Relaxed structures from a DFT study of RuCpEt(CO)2 adsorbed on Si0.5Ge0.5(100)-(2×1), with one H on each dimer atom

They can include metastable forms and reference structures, such as a clean host or a free molecule. Learned potentials proposed many of the starting structures, and made any amorphous part.

A slab (C9Ge28H34O2RuSi28), relaxed in r2SCAN+rVV10 with the first 32 atoms held:
102
Lattice="11.0667 0 0 0 11.0667 0 0 0 32" pbc="T T F"
H 3.598 0.842 5.015
H 9.121 0.841 5.006
H 4.704 1.916 5.021
H 10.257 1.954 5.036
H 0.807 3.582 5.037
H 6.372 3.599 5.017
H 1.93 4.685 5.029
H 7.483 4.721 5.046
H 9.133 6.326 5.044
H 3.584 6.371 5
H 4.724 7.489 5.036
H 10.237 7.505 5.044
H 0.831 9.102 5.049
H 6.342 9.119 5.042
H 1.928 10.234 5.017
H 7.467 10.225 5.018
Ge 2.767 0 5.959
Ge 8.3 0 5.959
Si 0 2.767 5.959
Ge 5.533 2.767 5.959
Ge 2.767 5.533 5.959
Si 8.3 5.533 5.959
Si 0 8.3 5.959
Si 5.533 8.3 5.959
Si 1.383 1.383 7.343
Ge 6.917 1.383 7.343
Si 4.15 4.15 7.343
Ge 9.683 4.15 7.343
Si 1.383 6.917 7.343
Si 6.917 6.917 7.343
Ge 4.15 9.683 7.343
Ge 9.683 9.683 7.343
Si 2.725 2.806 8.674
Si 0.051 5.513 8.701
Ge 5.533 5.535 8.722
Ge 2.755 8.278 8.742
Si 8.256 8.303 8.688
Si 5.549 11.046 8.714
Ge 11.065 0.044 8.761
Ge 8.332 2.741 8.787
Ge 4.116 1.381 9.984
Ge 9.665 6.899 9.983
Si 1.369 4.129 10.132
Si 6.933 4.164 10.061
Si 1.398 9.702 10.057
Si 9.713 1.396 10.228
Ge 4.167 6.924 10.224
Ge 6.9 9.662 10.171
Ge 5.535 2.771 11.362
Si 8.28 5.547 11.356
Ge 11.05 8.325 11.358
Si 2.773 11.053 11.36
Si 0.038 2.764 11.571
Ge 2.732 5.496 11.612
Ge 8.335 11.053 11.631
Si 5.536 8.307 11.656
Si 1.456 1.29 12.813
Ge 9.637 4.234 12.84
Ge 6.823 1.428 12.929
Ge 4.226 4.076 12.943
Si 6.996 6.84 12.852
Ge 1.287 6.991 12.922
Si 9.775 9.605 12.907
Si 4.078 9.776 12.857
Si 4.988 0.464 14.122
Ge 3.251 2.181 14.14
Ge 7.788 3.308 14.145
Si 6.085 5.058 14.092
Si 10.527 6.046 14.123
Ge 8.807 7.779 14.127
Ge 2.244 8.89 14.124
Si 0.495 10.602 14.06
H 5.336 0.085 15.521
H 5.765 5.441 15.495
H 10.867 5.639 15.52
H 0.15 11.014 15.454
H 2.812 2.524 15.574
H 8.189 2.978 15.593
H 8.413 8.146 15.564
O 5.566 8.288 15.639
H 2.596 8.552 15.581
H 2.634 5.607 15.741
C 5.015 7.798 16.529
C 2.762 5.555 16.813
H 4.535 4.201 17.038
C 3.782 4.821 17.498
H 7.259 6.293 17.453
H 1.104 6.832 17.576
C 1.956 6.202 17.777
Ru 4.088 7.051 17.932
H 6.559 5.01 18.429
C 6.951 6.028 18.468
C 3.797 8.748 18.603
C 3.588 5.015 18.891
C 5.944 7.017 19.027
O 3.592 9.804 19.014
C 2.477 5.873 19.072
H 7.857 6.002 19.086
H 6.379 8.017 19.055
H 4.206 4.607 19.675
H 2.081 6.208 20.018
H 5.668 6.761 20.053

A slab (C9Ge28H34O2RuSi28), relaxed in r2SCAN+rVV10 with the first 32 atoms held:
102
Lattice="11.0667 0 0 0 11.0667 0 0 0 32" pbc="T T F"
H 3.598 0.842 5.015
H 9.121 0.841 5.006
H 4.704 1.916 5.021
H 10.257 1.954 5.036
H 0.807 3.582 5.037
H 6.372 3.599 5.017
H 1.93 4.685 5.029
H 7.483 4.721 5.046
H 9.133 6.326 5.044
H 3.584 6.371 5
H 4.724 7.489 5.036
H 10.237 7.505 5.044
H 0.831 9.102 5.049
H 6.342 9.119 5.042
H 1.928 10.234 5.017
H 7.467 10.225 5.018
Ge 2.767 0 5.959
Ge 8.3 0 5.959
Si 0 2.767 5.959
Ge 5.533 2.767 5.959
Ge 2.767 5.533 5.959
Si 8.3 5.533 5.959
Si 0 8.3 5.959
Si 5.533 8.3 5.959
Si 1.383 1.383 7.343
Ge 6.917 1.383 7.343
Si 4.15 4.15 7.343
Ge 9.683 4.15 7.343
Si 1.383 6.917 7.343
Si 6.917 6.917 7.343
Ge 4.15 9.683 7.343
Ge 9.683 9.683 7.343
Si 2.725 2.806 8.674
Si 0.051 5.513 8.701
Ge 5.534 5.535 8.722
Ge 2.755 8.278 8.742
Si 8.257 8.303 8.688
Si 5.549 11.045 8.714
Ge 11.065 0.044 8.761
Ge 8.332 2.741 8.787
Ge 4.117 1.381 9.984
Ge 9.665 6.899 9.983
Si 1.369 4.129 10.132
Si 6.934 4.164 10.061
Si 1.398 9.702 10.057
Si 9.713 1.396 10.229
Ge 4.168 6.925 10.224
Ge 6.901 9.662 10.171
Ge 5.536 2.77 11.36
Si 8.281 5.547 11.357
Ge 11.051 8.325 11.358
Si 2.773 11.053 11.361
Si 0.038 2.765 11.572
Ge 2.732 5.496 11.611
Ge 8.335 11.053 11.632
Si 5.537 8.307 11.656
Si 1.456 1.291 12.814
Ge 9.638 4.235 12.842
Ge 6.824 1.429 12.929
Ge 4.226 4.075 12.94
Si 6.997 6.84 12.851
Ge 1.288 6.99 12.923
Si 9.776 9.605 12.907
Si 4.079 9.777 12.857
Si 4.989 0.466 14.123
Ge 3.252 2.183 14.14
Ge 7.788 3.309 14.145
Si 6.084 5.058 14.089
Si 10.529 6.046 14.126
Ge 8.809 7.779 14.127
Ge 2.246 8.89 14.124
Si 0.496 10.602 14.061
H 5.337 0.087 15.521
H 5.757 5.44 15.49
H 10.871 5.642 15.523
H 0.151 11.013 15.455
H 2.815 2.529 15.573
H 8.187 2.979 15.594
H 8.416 8.147 15.564
O 5.575 8.296 15.599
H 2.601 8.554 15.582
H 2.638 5.639 15.797
C 5.049 7.812 16.508
C 2.79 5.591 16.866
H 4.545 4.212 17.06
H 7.309 6.265 17.339
C 3.813 4.846 17.532
H 1.169 6.899 17.657
C 2.016 6.257 17.844
Ru 4.167 7.073 17.943
H 6.628 4.989 18.339
C 7.036 6.003 18.364
C 3.934 8.771 18.635
C 3.655 5.053 18.928
H 7.964 5.963 18.948
C 6.066 7.006 18.962
H 6.518 7.999 18.973
C 2.562 5.93 19.128
O 3.769 9.828 19.062
H 4.284 4.64 19.702
H 5.827 6.753 19.998
H 2.193 6.278 20.081

A slab (C9Ge28H34O2RuSi28), relaxed in r2SCAN+rVV10 with the first 32 atoms held:
102
Lattice="11.0667 0 0 0 11.0667 0 0 0 32" pbc="T T F"
H 3.598 0.842 5.015
H 9.121 0.841 5.006
H 4.704 1.916 5.021
H 10.257 1.954 5.036
H 0.807 3.582 5.037
H 6.372 3.599 5.017
H 1.93 4.685 5.029
H 7.483 4.721 5.046
H 9.133 6.326 5.044
H 3.584 6.371 5
H 4.724 7.489 5.036
H 10.237 7.505 5.044
H 0.831 9.102 5.049
H 6.342 9.119 5.042
H 1.928 10.234 5.017
H 7.467 10.225 5.018
Ge 2.767 0 5.959
Ge 8.3 0 5.959
Si 0 2.767 5.959
Ge 5.533 2.767 5.959
Ge 2.767 5.533 5.959
Si 8.3 5.533 5.959
Si 0 8.3 5.959
Si 5.533 8.3 5.959
Si 1.383 1.383 7.343
Ge 6.917 1.383 7.343
Si 4.15 4.15 7.343
Ge 9.683 4.15 7.343
Si 1.383 6.917 7.343
Si 6.917 6.917 7.343
Ge 4.15 9.683 7.343
Ge 9.683 9.683 7.343
Si 2.723 2.806 8.675
Si 0.05 5.511 8.702
Ge 5.533 5.533 8.721
Ge 2.753 8.279 8.742
Si 8.259 8.303 8.688
Si 5.55 11.047 8.713
Ge 11.065 0.046 8.761
Ge 8.334 2.74 8.787
Ge 4.118 1.382 9.982
Ge 9.664 6.898 9.983
Si 1.362 4.124 10.136
Si 6.935 4.164 10.06
Si 1.396 9.703 10.058
Si 9.72 1.402 10.232
Ge 4.161 6.918 10.221
Ge 6.908 9.669 10.167
Ge 5.533 2.775 11.36
Si 8.282 5.543 11.358
Ge 11.052 8.32 11.359
Si 2.769 11.06 11.357
Si 0.036 2.766 11.594
Ge 2.724 5.488 11.611
Si 5.538 8.307 11.634
Ge 8.343 11.062 11.633
Si 1.465 1.29 12.831
Si 6.987 6.843 12.835
Si 4.086 9.773 12.831
Ge 6.831 1.442 12.929
Ge 4.22 4.073 12.941
Ge 9.628 4.242 12.864
Ge 1.282 6.979 12.924
Si 9.781 9.607 12.906
Si 5 0.453 14.104
Si 6.051 5.087 14.1
Si 10.519 6.057 14.143
Ge 8.793 7.786 14.116
Ge 2.274 8.864 14.112
Si 0.525 10.575 14.052
Ge 3.269 2.174 14.152
Ge 7.758 3.34 14.156
H 5.355 0.032 15.494
H 5.708 5.497 15.494
H 10.852 5.685 15.547
H 8.36 8.161 15.543
H 0.194 10.964 15.45
H 2.878 2.513 15.597
O 0.064 2.782 15.57
H 8.131 3.007 15.61
H 2.664 8.535 15.563
H 8.212 0.118 15.801
C 10.616 2.298 16.485
C 8.358 0.083 16.872
H 10.099 9.757 17.093
H 1.789 0.672 17.295
H 6.745 1.417 17.635
C 9.371 10.405 17.553
C 7.585 0.771 17.836
Ru 9.748 1.566 17.932
C 1.533 0.444 18.332
H 1.106 10.506 18.344
C 9.544 3.268 18.626
H 2.473 0.403 18.896
C 0.594 1.482 18.923
H 1.067 2.464 18.904
C 9.209 10.637 18.946
C 8.123 0.459 19.126
O 9.393 4.326 19.053
H 9.831 10.232 19.729
H 0.368 1.257 19.968
H 7.754 0.825 20.072

A slab (C9Ge28H34O2RuSi28), relaxed in r2SCAN+rVV10 with the first 32 atoms held:
102
Lattice="11.0667 0 0 0 11.0667 0 0 0 32" pbc="T T F"
H 3.598 0.842 5.015
H 9.121 0.841 5.006
H 4.704 1.916 5.021
H 10.257 1.954 5.036
H 0.807 3.582 5.037
H 6.372 3.599 5.017
H 1.93 4.685 5.029
H 7.483 4.721 5.046
H 9.133 6.326 5.044
H 3.584 6.371 5
H 4.724 7.489 5.036
H 10.237 7.505 5.044
H 0.831 9.102 5.049
H 6.342 9.119 5.042
H 1.928 10.234 5.017
H 7.467 10.225 5.018
Ge 2.767 0 5.959
Ge 8.3 0 5.959
Si 0 2.767 5.959
Ge 5.533 2.767 5.959
Ge 2.767 5.533 5.959
Si 8.3 5.533 5.959
Si 0 8.3 5.959
Si 5.533 8.3 5.959
Si 1.383 1.383 7.343
Ge 6.917 1.383 7.343
Si 4.15 4.15 7.343
Ge 9.683 4.15 7.343
Si 1.383 6.917 7.343
Si 6.917 6.917 7.343
Ge 4.15 9.683 7.343
Ge 9.683 9.683 7.343
Si 2.723 2.806 8.675
Si 0.05 5.511 8.702
Ge 5.534 5.533 8.721
Ge 2.753 8.279 8.742
Si 8.259 8.303 8.688
Si 5.55 11.047 8.713
Ge 11.065 0.046 8.761
Ge 8.334 2.74 8.788
Ge 4.118 1.383 9.982
Ge 9.664 6.898 9.984
Si 1.362 4.124 10.136
Si 6.936 4.163 10.06
Si 1.396 9.703 10.058
Si 9.72 1.402 10.233
Ge 4.161 6.918 10.22
Ge 6.908 9.669 10.167
Ge 5.534 2.775 11.36
Si 8.283 5.542 11.359
Ge 11.052 8.32 11.359
Si 2.769 11.06 11.357
Si 0.036 2.766 11.594
Ge 2.724 5.487 11.61
Si 5.539 8.307 11.634
Ge 8.344 11.062 11.634
Si 1.466 1.29 12.831
Si 6.987 6.842 12.835
Si 4.086 9.773 12.83
Ge 6.831 1.442 12.929
Ge 4.221 4.073 12.94
Ge 9.629 4.24 12.865
Ge 1.282 6.978 12.924
Si 9.781 9.606 12.908
Si 5 0.453 14.103
Si 6.051 5.087 14.101
Si 10.52 6.055 14.143
Ge 8.794 7.784 14.116
Ge 2.275 8.862 14.111
Si 0.527 10.575 14.052
Ge 3.269 2.175 14.152
Ge 7.758 3.339 14.157
H 5.354 0.033 15.493
H 5.707 5.497 15.494
H 10.856 5.685 15.548
H 8.357 8.156 15.543
H 0.199 10.961 15.453
H 2.879 2.516 15.596
O 0.065 2.774 15.606
H 8.13 3.005 15.611
H 2.666 8.532 15.562
H 8.198 0.113 15.786
C 10.6 2.289 16.51
C 8.337 0.07 16.857
H 10.084 9.751 17.08
H 1.759 0.684 17.351
C 9.348 10.392 17.54
H 6.712 1.39 17.62
C 7.553 0.745 17.822
Ru 9.708 1.552 17.941
C 1.492 0.448 18.384
H 1.074 10.506 18.386
C 9.479 3.252 18.63
C 9.174 10.609 18.933
H 2.425 0.413 18.96
C 0.535 1.474 18.967
H 1 2.46 18.965
C 8.083 0.424 19.114
O 9.314 4.309 19.054
H 9.792 10.198 19.717
H 0.292 1.238 20.006
H 7.706 0.78 20.06
